Relaxed structures from a DFT study of these cases:
- an O vacancy with 2 N in place of 2 O beside it near the interface of amorphous SiO2 on amorphous InGaZnO4 (model 2)
- an O vacancy near the interface of amorphous SiO2 on amorphous InGaZnO4 (model 2)

They can include metastable forms and reference structures, such as a clean host or a free molecule. Learned potentials proposed many of the starting structures, and made any amorphous part.

A periodic cell (Ga20In20N2O147Si35Zn20, charge -2), relaxed in r2SCAN:
244
Lattice="11 0 0 0 11 0 0 0 26.7144" pbc="T T T"
O 3.526 9.101 0.113
In 10.99 9.129 0.118
Zn 9.105 1.352 0.318
N 7.211 1.932 0.677
Zn 10.589 3.851 0.743
O 6.649 6.912 0.671
O 6.794 9.533 0.916
O 9.765 10.668 0.99
Zn 6.126 0.407 1.097
Ga 2.65 10.586 1.095
Zn 2.645 7.603 1.21
O 9.878 8.03 1.512
Zn 2.386 2.626 1.718
O 3.909 6.276 1.701
O 4.357 0.054 1.773
O 1.524 9.254 1.792
N 8.997 5.158 1.901
O 9.839 2.441 2.039
O 1.112 4.155 2.031
O 1.725 0.895 2.2
Zn 10.597 6.44 2.234
In 8.462 9.283 2.302
Zn 10.687 0.678 2.445
In 7.923 3.256 2.542
In 5.707 6.64 2.557
O 1.389 6.856 2.906
O 3.549 3.362 3.017
In 2.767 5.276 3.189
O 7.421 7.611 3.423
Ga 4.592 10.25 3.437
O 6.631 2.021 3.605
O 6.677 5.026 3.625
Ga 1.589 8.588 3.586
O 8.949 10.85 3.579
In 10.991 3.529 3.692
Ga 8.473 5.881 3.664
O 3.509 8.773 3.728
O 6.382 10.162 3.799
Zn 4.818 2.414 4.042
Zn 1.98 0.81 4.247
O 0.275 1.642 4.403
O 9.135 4.008 4.446
O 4.39 6.246 4.432
O 3.891 0.61 4.498
Ga 7.375 0.611 4.532
O 9.957 6.688 4.451
O 0.912 9.998 4.607
Zn 10.143 0.129 5.14
O 1.512 4.613 5.098
Zn 6.865 8.593 5.094
Ga 5.723 5.124 5.294
Ga 3.683 7.708 5.444
O 1.751 7.751 5.541
O 4.569 3.631 5.671
O 8.657 1.274 5.75
In 0.211 6.271 6.043
O 5.005 8.989 5.983
Ga 2.748 3.611 6.137
O 8.224 9.526 6.124
O 6.602 6.706 6.159
O 6.169 0.917 6.315
O 2.447 1.776 6.405
In 9.027 3.216 6.408
O 7.039 4.209 6.41
Ga 1.075 9.428 6.441
In 4.283 0.045 6.51
O 10.992 10.921 6.952
O 3.916 6.694 7.057
Zn 6.105 2.691 7.227
O 9.54 5.277 7.196
Zn 7.838 0.366 7.343
Ga 7.713 5.763 7.316
O 2.667 9.849 7.268
Ga 0.894 1.44 7.41
O 10.856 2.95 7.477
Zn 5.53 7.731 7.489
O 10.838 8.294 7.454
Ga 9.026 8.801 7.554
O 2.76 4.089 7.92
O 8.01 2.266 8.159
O 1.042 6.086 8.185
Ga 2.936 5.916 8.358
O 8.179 7.383 8.381
O 4.398 0.568 8.608
Zn 10.96 4.503 8.613
Zn 3.305 2.443 8.828
O 8.367 10.09 8.801
O 5.373 3.035 8.993
O 1.632 1.37 9.118
O 7.164 5.22 9.084
O 5.388 8.676 9.091
Ga 0.63 7.776 9.202
In 3.517 9.671 9.163
O 2.544 7.726 9.585
Ga 8.587 2.693 9.812
O 4.126 5.711 9.825
Ga 8.697 6.145 9.805
Ga 5.622 4.614 9.908
Zn 9.841 10.552 9.994
O 0.475 9.527 10.05
O 9.914 1.479 10.246
O 9.473 4.364 10.178
O 10.318 7.027 10.256
In 7.053 8.928 10.255
In 5.271 1.312 10.396
Ga 0.662 1.964 10.525
O 3.669 2.584 10.838
O 1.028 3.765 10.889
O 7.331 2.145 11.106
Ga 3.667 7.057 11.122
O 3.482 10.542 11.066
O 7.868 7.102 11.18
O 6.1 10.596 11.31
O 8.735 9.715 11.521
Ga 2.743 3.871 11.647
In 1.56 10.076 11.733
O 5.872 4.708 11.758
Zn 10.564 4.661 11.9
O 5.269 7.815 11.891
O 0.897 1.059 12.107
O 2.952 5.65 12.236
In 9.653 7.92 12.227
O 2.688 8.232 12.308
In 7.669 0.394 12.388
Zn 6.897 3.361 12.671
In 4.405 9.615 12.739
In 6.673 6.388 12.752
O 10.748 6.268 12.882
Zn 1.447 6.995 13.149
O 0.28 9.042 13.3
O 2.636 3.364 13.431
O 6.197 1.79 13.494
O 8.066 4.701 13.542
O 10.341 3.434 13.623
O 8.148 7.555 13.829
O 2.429 10.469 13.809
O 8.971 0.694 13.864
In 0.967 2.076 13.874
In 3.481 5.046 14.236
O 5.574 10.426 14.215
O 5.29 6.176 14.422
Si 1.126 9.822 14.477
Si 9.17 4.067 14.577
Si 5.617 0.945 14.755
O 0.162 0.03 15.018
O 2.164 6.446 15.068
O 4.166 1.507 15.238
Si 9.522 10.952 15.151
O 8.294 3.002 15.443
Si 8.153 8.08 15.354
O 8.955 9.467 15.355
O 4.016 8.189 15.615
O 1.641 2.44 15.731
Si 5.296 7.2 15.71
O 1.424 8.864 15.743
O 9.847 4.985 15.76
O 6.589 8.123 15.81
Si 2.507 7.712 16.031
O 6.599 1.107 16.056
Si 3.168 2.387 16.129
O 3.882 3.959 16.147
O 9.191 0.759 16.505
Si 7.982 1.825 16.496
O 8.844 7.202 16.504
O 5.1 6.192 16.967
Si 9.386 5.807 17.081
Si 4.651 4.71 17.422
O 2.527 7.439 17.61
O 3.178 1.93 17.668
O 5.917 3.852 17.852
O 8.23 5.034 17.91
O 7.97 2.387 18.01
O 10.54 6.16 18.162
O 0.755 0.761 18.388
Si 7.395 3.796 18.524
O 3.629 4.79 18.643
Si 2.027 1.742 18.782
Si 2.583 7.867 19.168
O 1.41 3.159 19.254
O 9.841 9.777 19.256
O 2.995 9.411 19.384
Si 10.859 0.033 19.548
Si 10.848 6.527 19.72
O 1.149 7.477 19.779
O 2.895 1.028 19.955
O 3.677 7.011 19.975
O 7.358 3.826 20.127
Si 3.794 5.416 20.139
O 9.98 1.147 20.349
O 9.705 7.436 20.441
O 0.1 5.111 20.488
Si 2.566 10.537 20.485
Si 9.298 8.999 20.63
O 0.97 10.434 20.574
Si 1.247 3.966 20.654
O 5.236 5.157 20.727
O 2.627 4.745 21.016
O 7.713 9.072 20.997
Si 6.55 4.5 21.374
Si 9.431 0.617 21.795
O 1.006 2.833 21.77
O 9.855 10.005 21.831
O 7.808 0.578 21.853
O 3.197 10.341 21.926
O 7.43 5.668 22.016
Si 7.271 10.067 22.245
O 5.681 9.945 22.32
O 6.059 3.377 22.412
O 10.066 1.538 22.948
Si 4.387 10.661 22.962
O 4.72 1.228 23.085
Si 0.469 2.325 23.21
O 9.585 5.113 23.318
O 8.861 7.55 23.323
Si 8.246 6.041 23.381
Si 5.308 2.628 23.624
O 7.883 9.838 23.728
O 1.406 1.346 24.098
O 0.434 3.61 24.147
O 4.014 3.454 24.191
O 0.905 6.117 24.236
Si 8.902 8.756 24.422
O 3.943 10.055 24.376
Si 10.721 5.013 24.451
O 7.367 5.794 24.667
O 3.192 7.498 24.724
O 6.359 2.439 24.839
O 10.344 9.261 24.864
Si 2.038 6.51 25.327
Si 4.032 8.758 25.348
O 5.609 8.412 25.427
Si 1.252 1.445 25.738
Si 3.54 3.696 25.727
O 2.777 5.113 25.825
O 8.186 8.263 25.8
O 10.101 5.007 25.944
O 10.857 2.05 26.275
O 2.478 2.518 26.28
O 1.595 10.979 26.313
Si 6.479 3.099 26.364
Si 6.76 8.298 26.55
In 7.936 5.293 26.632
O 1.294 7.248 26.551
O 4.855 3.481 26.675

A periodic cell (Ga20In20N2O147Si35Zn20, charge +4), relaxed in r2SCAN:
244
Lattice="11 0 0 0 11 0 0 0 26.7144" pbc="T T T"
In 9.1 6.703 0.046
O 3.292 9.2 0.048
Si 6.36 8.188 0.062
In 10.916 9.362 0.197
Zn 8.906 1.584 0.287
N 7.096 2.536 0.423
Zn 10.807 3.762 0.608
O 7.075 6.821 0.662
O 9.481 10.84 0.95
Zn 2.554 7.638 1.143
Ga 2.546 10.66 1.05
Zn 5.699 1.485 1.291
O 9.655 8.205 1.542
O 6.077 9.009 1.45
O 4.276 0.326 1.646
O 3.983 6.445 1.63
Zn 2.399 2.647 1.67
O 1.442 9.327 1.846
N 9.879 5.709 1.922
O 9.609 2.727 2.02
O 1.107 4.173 2.014
O 1.619 0.97 2.129
In 7.597 3.556 2.322
In 8.121 9.627 2.284
Zn 10.516 0.865 2.488
In 5.704 7.03 2.578
O 3.715 3.485 2.719
O 9.312 4.96 2.742
Zn 10.762 7.227 2.806
O 1.616 7.029 3.018
In 2.909 5.357 3.098
O 6.416 2.115 3.245
Ga 4.71 10.423 3.237
O 7.431 7.975 3.528
O 8.96 0.062 3.591
O 6.922 5.218 3.564
In 0.071 3.607 3.738
Ga 1.908 8.759 3.68
O 3.784 8.89 3.662
O 6.473 10.478 3.73
Zn 4.646 2.499 4.064
Zn 1.979 0.847 4.247
O 0.266 1.704 4.294
O 3.932 0.673 4.429
O 4.518 6.36 4.358
Ga 8.171 6.521 4.399
Ga 7.381 1.023 4.481
O 9.968 6.848 4.554
O 1.055 10.088 4.623
O 1.492 4.698 5.04
O 8.755 2.094 5.197
Zn 6.921 9.107 5.176
Zn 9.985 0.387 5.257
Ga 5.724 5.194 5.309
O 4.477 3.78 5.525
Ga 3.895 7.783 5.516
O 1.983 7.859 5.601
O 6.929 6.716 5.777
O 5.161 9.117 6.07
O 6.328 1.073 6.199
Ga 2.715 3.721 6.17
In 0.318 6.42 6.167
O 8.382 9.94 6.179
O 2.467 1.877 6.293
O 7.001 4.291 6.426
In 4.341 0.19 6.491
Ga 1.117 9.572 6.454
In 9.142 3.321 6.777
O 9.505 5.384 6.846
O 10.996 0.09 6.888
O 4.347 6.68 7.013
Zn 6.232 2.754 7.322
Ga 7.755 5.882 7.31
O 2.702 10.048 7.262
Ga 1.007 1.497 7.442
O 10.85 8.386 7.354
Zn 7.723 0.358 7.544
O 0.081 3.109 7.509
Zn 5.823 7.947 7.615
Ga 9.036 8.922 7.61
O 2.836 4.229 7.949
O 7.8 7.624 8.036
O 1.196 6.165 8.088
O 8.099 2.204 8.223
Ga 3.158 6.196 8.347
O 4.586 0.649 8.555
Zn 0.882 4.347 8.784
Zn 3.488 2.548 8.871
O 8.358 10.09 8.917
O 5.465 3.119 9.008
O 7.34 5.252 9.035
O 1.804 1.467 9.091
Ga 0.669 7.816 9.186
O 5.357 8.752 9.236
In 3.542 9.79 9.185
O 2.596 7.792 9.414
O 4.323 5.861 9.79
Ga 5.759 4.682 9.926
O 10.154 7.095 9.889
Ga 8.637 2.548 9.993
Ga 8.783 5.906 10.041
O 10.064 1.411 10.11
O 0.494 9.516 10.076
Zn 9.803 10.492 10.196
In 5.283 1.291 10.532
Ga 0.77 1.926 10.535
O 9.354 4.197 10.522
In 6.996 8.853 10.481
O 1.104 3.8 10.728
O 3.759 2.669 10.844
O 3.498 10.664 11.066
O 7.332 1.984 11.169
Ga 3.886 7.06 11.198
O 7.941 7.022 11.252
O 6.055 10.559 11.422
Ga 2.78 3.905 11.677
O 6.033 4.714 11.729
O 8.692 9.673 11.652
In 1.6 10.085 11.761
O 5.438 7.848 11.987
O 0.951 1.086 12.13
Zn 10.569 4.514 12.065
O 3.114 5.652 12.238
O 2.807 8.257 12.189
In 9.674 7.922 12.337
O 10.919 6.304 12.549
In 7.522 0.264 12.68
Zn 6.978 3.324 12.686
In 4.425 9.654 12.809
In 6.774 6.324 12.897
Zn 1.571 7.002 13.105
O 0.368 9.002 13.293
O 2.537 3.402 13.416
O 6.175 1.867 13.59
O 8.12 4.648 13.581
O 10.384 3.41 13.715
O 2.479 10.426 13.81
O 9.008 0.707 13.92
O 8.277 7.47 13.926
In 0.985 2.026 13.975
O 5.731 10.482 14.203
In 3.492 4.984 14.321
O 5.301 6.13 14.446
Si 1.166 9.799 14.507
Si 9.186 4.033 14.668
Si 5.649 0.984 14.857
O 0.197 0.022 15.014
O 2.169 6.453 14.989
Si 9.549 10.956 15.218
O 4.157 1.423 15.296
Si 8.197 8.065 15.437
O 8.989 9.46 15.362
O 8.338 2.983 15.55
O 4.027 8.151 15.623
Si 5.316 7.169 15.737
O 1.7 2.443 15.794
O 9.835 5.036 15.771
O 6.605 8.106 15.77
O 1.445 8.848 15.764
Si 2.512 7.673 16.027
O 6.623 1.127 16.15
Si 3.216 2.34 16.224
O 3.965 3.896 16.182
O 9.221 0.742 16.583
Si 8.015 1.819 16.622
O 8.839 7.223 16.634
O 5.137 6.161 16.99
Si 9.391 5.798 17.136
Si 4.681 4.691 17.476
O 2.487 7.32 17.581
O 3.242 1.879 17.755
O 5.926 3.857 18.004
O 8.259 5.016 17.988
O 7.987 2.386 18.133
O 10.607 6.078 18.153
O 0.788 0.729 18.364
Si 7.418 3.808 18.64
O 3.575 4.784 18.622
Si 2.06 1.677 18.835
Si 2.528 7.816 19.121
O 9.874 9.696 19.086
O 1.425 3.097 19.274
O 2.883 9.38 19.261
Si 10.836 10.98 19.451
Si 10.844 6.455 19.711
O 1.121 7.427 19.795
O 2.866 0.931 20.044
O 3.637 7.014 19.964
Si 3.728 5.421 20.11
O 9.874 1.04 20.254
O 7.386 3.899 20.269
O 9.649 7.344 20.379
Si 9.267 8.915 20.407
Si 2.477 10.412 20.448
O 0.062 5.053 20.522
Si 1.234 3.934 20.637
O 0.882 10.399 20.557
O 5.185 5.17 20.677
O 7.65 9.004 20.664
O 2.597 4.727 21.024
Si 6.311 4.328 21.405
Si 9.363 0.467 21.685
O 9.758 9.857 21.69
O 0.968 2.808 21.771
O 7.748 0.402 21.889
O 3.063 9.97 21.877
Si 7.207 9.859 21.978
O 5.668 3.045 22.14
O 5.625 9.826 22.136
O 6.845 5.321 22.581
Si 4.286 10.384 22.817
O 9.999 1.375 22.866
O 4.312 0.981 22.974
Si 0.331 2.257 23.117
Si 4.92 2.383 23.388
O 7.854 9.231 23.356
O 9.194 5.137 23.512
Si 7.671 5.448 23.928
O 3.708 3.332 23.997
O 1.272 1.348 24.094
O 0.116 3.535 24.079
O 0.609 6.122 24.204
O 4.127 9.78 24.305
Si 10.508 4.96 24.403
O 5.984 2.192 24.627
O 7.763 6.925 24.633
O 2.824 7.521 24.703
Si 8.237 8.509 24.692
O 7.113 4.514 25.147
Si 1.735 6.498 25.307
O 9.729 8.365 25.371
Si 3.829 8.616 25.352
Si 3.341 3.717 25.521
Si 1.138 1.46 25.697
O 2.478 5.067 25.718
Si 6.274 3.281 25.795
O 5.168 7.799 25.779
O 7.394 9.132 25.949
O 10.044 4.983 25.993
O 2.405 2.483 26.24
O 10.77 2.081 26.315
O 4.767 3.738 26.338
O 1.337 10.955 26.295
O 1.049 7.217 26.612

A periodic cell (Ga20In20N2O147Si35Zn20, charge +3, net moment 1 μB), relaxed in r2SCAN:
244
Lattice="11 0 0 0 11 0 0 0 26.7144" pbc="T T T"
Si 6.337 8.173 0.049
O 3.296 9.205 0.048
In 9.071 6.71 0.076
In 10.934 9.316 0.213
Zn 8.899 1.552 0.315
N 7.096 2.534 0.421
O 7.061 6.789 0.607
Zn 10.761 3.731 0.743
O 9.486 10.771 0.921
Ga 2.555 10.665 1.065
Zn 2.563 7.649 1.173
Zn 5.736 1.511 1.374
O 9.691 8.088 1.512
O 6.061 8.953 1.454
O 3.982 6.446 1.625
O 4.295 0.32 1.658
Zn 2.444 2.638 1.695
O 1.451 9.324 1.849
O 9.591 2.652 1.98
O 1.164 4.161 2.048
O 1.62 0.972 2.144
In 7.708 3.658 2.28
In 8.157 9.57 2.262
N 9.414 5.308 2.377
Zn 10.513 0.881 2.482
In 5.734 6.967 2.563
Zn 10.663 6.893 2.747
O 3.766 3.463 2.752
O 1.539 6.967 2.98
In 2.931 5.347 3.092
Ga 4.689 10.38 3.245
O 6.529 2.156 3.268
O 8.969 0.043 3.541
O 6.815 5.228 3.471
O 7.482 7.916 3.483
O 9.355 4.702 3.686
Ga 1.805 8.702 3.674
O 3.701 8.881 3.676
O 6.47 10.443 3.702
In 0.208 3.619 3.815
Zn 4.723 2.462 4.076
Zn 1.969 0.827 4.24
O 0.243 1.696 4.328
O 3.925 0.657 4.42
O 4.513 6.346 4.362
Ga 8.287 6.461 4.35
Ga 7.404 0.962 4.454
O 10.013 7.101 4.613
O 1.002 10.073 4.631
O 1.601 4.72 5.067
Zn 6.955 9.024 5.121
Zn 10.052 0.186 5.217
Ga 5.799 5.152 5.195
Ga 3.892 7.783 5.484
O 8.731 1.688 5.571
O 4.566 3.75 5.554
O 1.969 7.853 5.58
O 6.988 6.663 5.713
O 5.199 9.09 6.02
O 8.432 9.851 6.093
O 6.269 1.064 6.174
Ga 2.799 3.722 6.174
In 0.323 6.449 6.15
O 2.497 1.883 6.302
O 7.091 4.238 6.345
In 4.366 0.159 6.481
Ga 1.142 9.544 6.467
In 9.16 3.307 6.745
O 9.544 5.373 6.837
O 0.043 0.048 6.922
O 4.323 6.728 7.021
O 2.751 9.986 7.245
Zn 6.229 2.752 7.275
Ga 7.778 5.86 7.259
Zn 7.899 0.452 7.354
Ga 1.016 1.497 7.415
O 10.868 8.375 7.395
O 0.094 3.106 7.488
Zn 5.833 7.943 7.582
Ga 9.038 8.906 7.569
O 2.856 4.232 7.955
O 7.814 7.601 8.017
O 1.212 6.181 8.093
O 8.095 2.258 8.239
Ga 3.165 6.2 8.344
O 4.542 0.662 8.562
Zn 0.901 4.347 8.746
O 8.38 10.131 8.822
Zn 3.482 2.527 8.852
O 5.471 3.122 8.977
O 7.336 5.246 8.988
O 1.788 1.465 9.084
Ga 0.668 7.81 9.192
O 5.369 8.776 9.193
In 3.548 9.798 9.185
O 2.61 7.782 9.477
O 4.329 5.864 9.783
Ga 5.758 4.685 9.897
Ga 8.631 2.576 9.984
Ga 8.76 5.92 10.004
O 10.18 7.074 9.954
O 10.05 1.43 10.123
O 0.483 9.509 10.08
Zn 9.802 10.509 10.115
In 6.997 8.892 10.427
In 5.317 1.321 10.481
Ga 0.758 1.938 10.521
O 9.328 4.224 10.536
O 1.098 3.812 10.712
O 3.771 2.677 10.828
O 3.48 10.653 11.069
O 7.336 2.004 11.176
O 7.913 7.048 11.202
Ga 3.839 7.087 11.165
O 6.048 10.582 11.396
Ga 2.779 3.908 11.649
O 8.688 9.694 11.593
O 6.044 4.723 11.704
In 1.584 10.095 11.757
Zn 10.563 4.535 12.047
O 5.406 7.867 11.953
O 0.949 1.102 12.119
O 3.094 5.66 12.213
O 2.783 8.264 12.225
In 9.675 7.931 12.262
In 7.523 0.28 12.643
O 10.889 6.306 12.609
Zn 6.978 3.345 12.684
In 4.414 9.665 12.789
In 6.755 6.355 12.85
Zn 1.551 7.008 13.106
O 0.336 9.031 13.281
O 2.544 3.406 13.396
O 6.174 1.885 13.588
O 8.11 4.673 13.59
O 10.374 3.413 13.702
O 2.458 10.453 13.811
O 8.987 0.696 13.917
O 8.258 7.511 13.873
In 0.986 2.035 13.958
O 5.71 10.496 14.187
In 3.491 4.997 14.285
O 5.296 6.143 14.421
Si 1.146 9.812 14.493
Si 9.182 4.04 14.658
Si 5.64 0.995 14.841
O 0.184 0.033 15.019
O 2.167 6.448 14.989
Si 9.538 10.954 15.214
O 4.153 1.441 15.3
Si 8.186 8.068 15.397
O 8.993 9.455 15.377
O 8.329 2.987 15.538
O 4.019 8.163 15.601
Si 5.309 7.183 15.708
O 6.595 8.122 15.74
O 1.43 8.847 15.742
O 1.692 2.458 15.781
O 9.847 5.015 15.78
Si 2.506 7.681 16.006
O 6.613 1.127 16.14
Si 3.207 2.364 16.214
O 3.953 3.921 16.168
O 9.209 0.745 16.577
Si 8.004 1.822 16.605
O 8.807 7.198 16.587
O 5.135 6.18 16.968
Si 9.383 5.797 17.125
Si 4.675 4.712 17.457
O 2.49 7.342 17.566
O 3.228 1.928 17.756
O 5.92 3.874 17.981
O 8.264 5.015 17.995
O 7.97 2.386 18.118
O 10.587 6.12 18.147
O 0.786 0.769 18.367
Si 7.407 3.807 18.627
O 3.579 4.809 18.615
Si 2.058 1.713 18.844
Si 2.534 7.844 19.102
O 9.862 9.744 19.093
O 2.891 9.408 19.239
O 1.421 3.12 19.317
Si 10.838 0.017 19.455
Si 10.842 6.496 19.702
O 1.125 7.461 19.776
O 3.645 7.045 19.946
O 2.872 0.955 20.04
Si 3.737 5.452 20.101
O 9.896 1.086 20.268
O 7.362 3.879 20.255
O 9.658 7.391 20.381
Si 9.269 8.96 20.42
Si 2.486 10.432 20.436
O 0.064 5.099 20.518
O 0.891 10.416 20.543
Si 1.233 3.98 20.666
O 5.196 5.204 20.668
O 7.656 9.042 20.688
O 2.604 4.774 21.024
Si 6.296 4.321 21.395
Si 9.373 0.514 21.697
O 9.771 9.904 21.696
O 0.959 2.895 21.834
O 7.757 0.449 21.883
O 3.076 9.979 21.857
Si 7.215 9.908 21.999
O 5.609 3.052 22.114
O 5.633 9.874 22.15
O 6.868 5.283 22.571
Si 4.278 10.406 22.823
O 9.998 1.423 22.878
O 4.277 1.002 22.985
Si 0.323 2.306 23.169
Si 4.892 2.405 23.392
O 7.87 9.303 23.377
O 9.182 5.158 23.608
Si 7.639 5.459 23.946
O 3.688 3.355 24.007
O 1.268 1.379 24.116
O 0.08 3.553 24.163
O 0.588 6.123 24.259
O 4.109 9.788 24.299
Si 10.485 4.978 24.508
O 5.976 2.219 24.606
O 7.679 6.964 24.571
O 2.807 7.535 24.688
Si 8.216 8.517 24.692
O 7.081 4.534 25.164
Si 1.742 6.509 25.328
Si 3.815 8.623 25.349
O 9.702 8.332 25.361
Si 3.337 3.724 25.542
Si 1.138 1.468 25.728
O 2.489 5.085 25.733
Si 6.269 3.275 25.811
O 5.15 7.794 25.756
O 7.372 9.131 25.953
O 10.041 5.019 26.118
O 10.776 2.084 26.342
O 2.413 2.489 26.257
O 4.762 3.74 26.348
O 1.352 10.957 26.305
O 1.067 7.24 26.624

A periodic cell (Ga20In20N2O147Si35Zn20, charge +1, net moment 1 μB), relaxed in r2SCAN:
244
Lattice="11 0 0 0 11 0 0 0 26.7144" pbc="T T T"
O 3.249 9.253 0.024
Si 6.278 8.21 0.092
In 10.907 9.34 0.23
Zn 8.951 1.634 0.335
In 9.064 6.634 0.287
N 7.173 2.597 0.468
O 6.999 6.823 0.586
Zn 10.771 3.886 0.761
O 9.534 10.858 0.893
Ga 2.57 10.718 1.058
Zn 2.537 7.672 1.183
Zn 5.804 1.549 1.405
O 6.023 8.97 1.511
O 4.341 0.339 1.648
O 9.722 8.21 1.583
O 3.931 6.464 1.682
Zn 2.398 2.703 1.79
O 1.46 9.37 1.83
O 1.645 1.001 2.143
O 9.692 2.747 2.053
O 1.127 4.232 2.132
N 9.188 5.516 2.15
In 8.156 9.524 2.327
Zn 10.55 0.897 2.475
In 7.828 3.686 2.453
In 5.741 6.893 2.565
O 3.76 3.514 2.786
Zn 10.586 6.851 2.801
O 1.475 7.011 2.969
In 2.857 5.376 3.164
Ga 4.713 10.363 3.226
O 6.566 2.109 3.292
O 7.531 7.752 3.434
O 8.973 0.053 3.506
O 6.688 5.137 3.528
Ga 1.767 8.733 3.654
O 3.655 8.917 3.706
In 10.963 3.689 3.812
O 6.481 10.351 3.764
Zn 4.753 2.488 4.071
Ga 8.359 6.125 4.234
Zn 1.975 0.882 4.261
O 0.243 1.73 4.304
O 3.941 0.664 4.397
O 4.478 6.374 4.399
Ga 7.397 0.878 4.485
O 9.132 4.286 4.58
O 0.979 10.093 4.631
O 9.995 6.971 4.68
O 1.544 4.731 5.081
Zn 6.999 8.776 5.112
Zn 10.099 0.186 5.165
Ga 5.74 5.183 5.261
Ga 3.846 7.807 5.489
O 4.51 3.752 5.558
O 1.926 7.851 5.6
O 8.699 1.534 5.676
O 7.066 6.661 5.697
O 5.2 9.058 6.019
O 8.417 9.76 6.034
Ga 2.738 3.704 6.134
O 6.232 1.071 6.195
In 0.264 6.395 6.207
O 2.457 1.859 6.281
In 4.37 0.129 6.446
O 6.968 4.297 6.458
Ga 1.129 9.517 6.457
In 9.102 3.408 6.559
O 0.024 0.01 6.929
O 4.298 6.716 7.032
O 2.752 9.959 7.223
Zn 7.972 0.494 7.298
Zn 6.223 2.727 7.316
O 9.539 5.438 7.286
Ga 7.732 5.897 7.298
Ga 0.953 1.504 7.37
O 0.025 3.099 7.418
O 10.852 8.363 7.432
Ga 9.018 8.902 7.527
Zn 5.779 7.952 7.588
O 2.8 4.198 7.935
O 1.212 6.184 8.136
O 7.764 7.657 8.111
O 8.106 2.337 8.186
Ga 3.143 6.141 8.332
O 4.499 0.664 8.549
Zn 0.797 4.333 8.684
Zn 3.442 2.507 8.818
O 8.401 10.175 8.774
O 1.734 1.465 9.047
O 5.452 3.096 9.027
O 7.253 5.308 9.044
Ga 0.674 7.82 9.191
O 5.326 8.766 9.216
In 3.518 9.81 9.165
O 2.62 7.781 9.506
O 4.263 5.803 9.798
Ga 8.627 2.628 9.912
Ga 5.731 4.678 9.919
Ga 8.78 5.95 9.918
O 0.525 9.544 10.05
Zn 9.844 10.533 10.037
O 10.022 1.459 10.143
O 10.219 7.106 10.051
In 7.054 8.899 10.309
In 5.296 1.323 10.453
Ga 0.744 1.953 10.495
O 9.312 4.262 10.52
O 1.068 3.826 10.695
O 3.695 2.631 10.817
O 7.347 2.03 11.137
Ga 3.794 7.109 11.116
O 3.491 10.656 11.064
O 7.914 7.057 11.167
O 6.079 10.575 11.343
O 8.728 9.698 11.524
Ga 2.76 3.925 11.606
O 5.974 4.706 11.745
In 1.59 10.107 11.752
O 5.373 7.839 11.928
Zn 10.552 4.547 12.017
O 0.939 1.106 12.093
O 3.049 5.68 12.193
In 9.683 7.915 12.207
O 2.767 8.278 12.24
In 7.589 0.302 12.526
Zn 6.983 3.34 12.656
O 10.862 6.285 12.69
In 4.448 9.65 12.728
In 6.747 6.367 12.794
Zn 1.54 7.002 13.09
O 0.322 9.038 13.272
O 2.559 3.414 13.369
O 6.21 1.842 13.544
O 8.109 4.657 13.588
O 10.371 3.373 13.669
O 8.244 7.516 13.839
O 2.437 10.486 13.807
O 8.959 0.629 13.922
In 1.017 2.027 13.925
In 3.516 5.01 14.228
O 5.675 10.459 14.175
O 5.316 6.147 14.41
Si 1.141 9.812 14.479
Si 9.191 4.004 14.628
Si 5.65 0.962 14.79
O 0.178 0.021 15.028
O 2.189 6.436 14.985
O 4.174 1.46 15.248
Si 9.537 10.907 15.21
Si 8.193 8.033 15.372
O 9.041 9.395 15.411
O 8.339 2.953 15.521
O 4.034 8.166 15.594
Si 5.323 7.187 15.69
O 6.608 8.127 15.738
O 1.444 8.838 15.724
O 1.709 2.454 15.757
O 9.879 4.954 15.764
Si 2.523 7.677 15.986
O 6.607 1.095 16.105
O 3.971 3.925 16.138
Si 3.229 2.368 16.172
O 8.777 7.113 16.548
O 9.196 0.7 16.571
Si 7.998 1.782 16.574
O 5.151 6.185 16.956
Si 9.413 5.747 17.096
Si 4.701 4.708 17.422
O 2.516 7.34 17.551
O 3.255 1.915 17.713
O 5.959 3.88 17.932
O 8.34 4.951 18.014
O 7.958 2.333 18.093
O 10.63 6.122 18.09
O 0.831 0.721 18.33
Si 7.429 3.763 18.608
O 3.618 4.78 18.595
Si 2.091 1.684 18.804
Si 2.577 7.822 19.09
O 9.889 9.704 19.076
O 2.973 9.375 19.245
O 1.445 3.081 19.293
Si 10.891 10.963 19.425
Si 10.878 6.476 19.652
O 1.158 7.446 19.751
O 3.679 7.007 19.929
O 2.916 0.936 19.998
Si 3.776 5.415 20.084
O 9.976 1.043 20.244
O 7.364 3.807 20.233
O 9.679 7.347 20.327
Si 9.295 8.915 20.408
Si 2.552 10.417 20.423
O 0.098 5.075 20.455
O 0.956 10.359 20.498
Si 1.259 3.953 20.639
O 5.231 5.169 20.66
O 7.693 8.997 20.737
O 2.633 4.742 20.992
Si 6.315 4.255 21.39
Si 9.456 0.452 21.669
O 9.843 9.844 21.664
O 7.839 0.437 21.817
O 0.973 2.898 21.822
O 3.142 10.021 21.857
Si 7.279 9.913 22.035
O 5.59 3.001 22.089
O 5.693 9.924 22.159
O 6.924 5.168 22.564
O 10.112 1.288 22.866
Si 4.335 10.431 22.85
O 4.314 1.015 23.086
Si 0.295 2.346 23.16
Si 4.94 2.432 23.446
O 7.958 9.418 23.434
O 9.184 5.585 23.651
Si 7.604 5.58 23.945
O 10.707 3.583 23.975
O 3.757 3.401 24.057
O 1.324 1.605 24.165
O 0.713 6.038 24.192
O 4.168 9.767 24.295
O 7.332 7.101 24.403
Si 10.453 5.071 24.466
O 6.067 2.302 24.621
O 2.8 7.571 24.646
Si 8.102 8.507 24.732
O 7.182 4.598 25.18
Si 1.774 6.518 25.314
O 9.548 8.195 25.439
Si 3.794 8.637 25.359
Si 3.421 3.779 25.602
Si 1.185 1.581 25.78
O 2.573 5.14 25.772
O 5.072 7.781 25.839
Si 6.37 3.342 25.854
O 7.255 9.193 25.952
O 10.11 5.063 26.065
O 1.37 0.049 26.288
O 2.486 2.561 26.317
O 10.832 2.225 26.365
O 4.858 3.809 26.374
O 1.074 7.272 26.58
